Relaxed crystal structures

LaNiSb2 (P4/nmm), relaxed in r2SCAN:
{"group": "P4/nmm", "origin": 2, "cell": {"a": 4.422, "c": 10.087}, "sites": [["La", "2c", 0.25, 0.25, 0.2426], ["Ni", "2a", 0.75, 0.25, 0], ["Sb", "2b", 0.75, 0.25, 0.5], ["Sb", "2c", 0.25, 0.25, 0.8764]]}

LaNi2Sb2 (P4/nmm), relaxed in PBEsol:
{"group": "P4/nmm", "origin": 2, "cell": {"a": 4.454, "c": 9.912}, "sites": [["La", "2c", 0.25, 0.25, 0.2391], ["Ni", "2a", 0.75, 0.25, 0], ["Ni", "2c", 0.25, 0.25, 0.6218], ["Sb", "2b", 0.75, 0.25, 0.5], ["Sb", "2c", 0.25, 0.25, 0.8743]]}

LaNiSb3 (I4mm), relaxed in r2SCAN:
{"group": "I4mm", "cell": {"a": 4.691, "c": 11.728}, "sites": [["La", "2a", 0, 0, 0], ["Ni", "2a", 0, 0, 0.6842], ["Sb", "2a", 0, 0, 0.4725], ["Sb", "4b", 0, 0.5, 0.2581]]}

LaNiSn3 (I4mm), no spin, relaxed in r2SCAN:
{"group": "I4mm", "cell": {"a": 4.776, "c": 10.547}, "sites": [["La", "2a", 0, 0, 0], ["Ni", "2a", 0, 0, 0.6784], ["Sn", "2a", 0, 0, 0.4434], ["Sn", "4b", 0, 0.5, 0.2612]]}

LaNi5Sb3 (Cmcm), relaxed in PBEsol:
{"group": "Cmcm", "cell": {"a": 4.002, "b": 12.65, "c": 12.217}, "sites": [["La", "4c", 0, 0.8177, 0.25], ["Ni", "4a", 0, 0, 0], ["Ni", "8f", 0, 0.5428, 0.1447], ["Ni", "8f", 0, 0.1843, 0.0699], ["Sb", "4c", 0, 0.0976, 0.25], ["Sb", "8f", 0, 0.374, 0.0424]]}

LaNi5Sb3 (Pnma), relaxed in r2SCAN:
{"group": "Pnma", "cell": {"a": 19.815, "b": 4.148, "c": 7.427}, "sites": [["La", "4c", 0.1493, 0.25, 0.8769], ["Ni", "4c", 0.2911, 0.25, 0.6697], ["Ni", "4c", 0.495, 0.25, 0.3668], ["Ni", "4c", 0.0111, 0.25, 0.6229], ["Ni", "4c", 0.089, 0.25, 0.362], ["Ni", "4c", 0.2867, 0.25, 0.0764], ["Sb", "4c", 0.4153, 0.25, 0.096], ["Sb", "4c", 0.2192, 0.25, 0.3738], ["Sb", "4c", 0.4238, 0.25, 0.6428]]}

LaNi5Sb3 (P4/mmm), relaxed in r2SCAN:
{"group": "P4/mmm", "cell": {"a": 4.277, "c": 8.535}, "sites": [["La", "1a", 0, 0, 0], ["Ni", "4i", 0, 0.5, 0.3383], ["Ni", "1d", 0.5, 0.5, 0.5], ["Sb", "2h", 0.5, 0.5, 0.1844], ["Sb", "1b", 0, 0, 0.5]]}

LaNi5Sb3 (Pmm2), relaxed in r2SCAN:
{"group": "Pmm2", "cell": {"a": 4.257, "b": 8.238, "c": 4.41}, "sites": [["La", "1a", 0, 0, 0], ["Ni", "2h", 0.5, 0.3372, -0.0181], ["Ni", "2g", 0, 0.3357, 0.6208], ["Ni", "1d", 0.5, 0.5, 0.4904], ["Sb", "2h", 0.5, 0.1853, 0.4865], ["Sb", "1b", 0, 0.5, 0.1122]]}
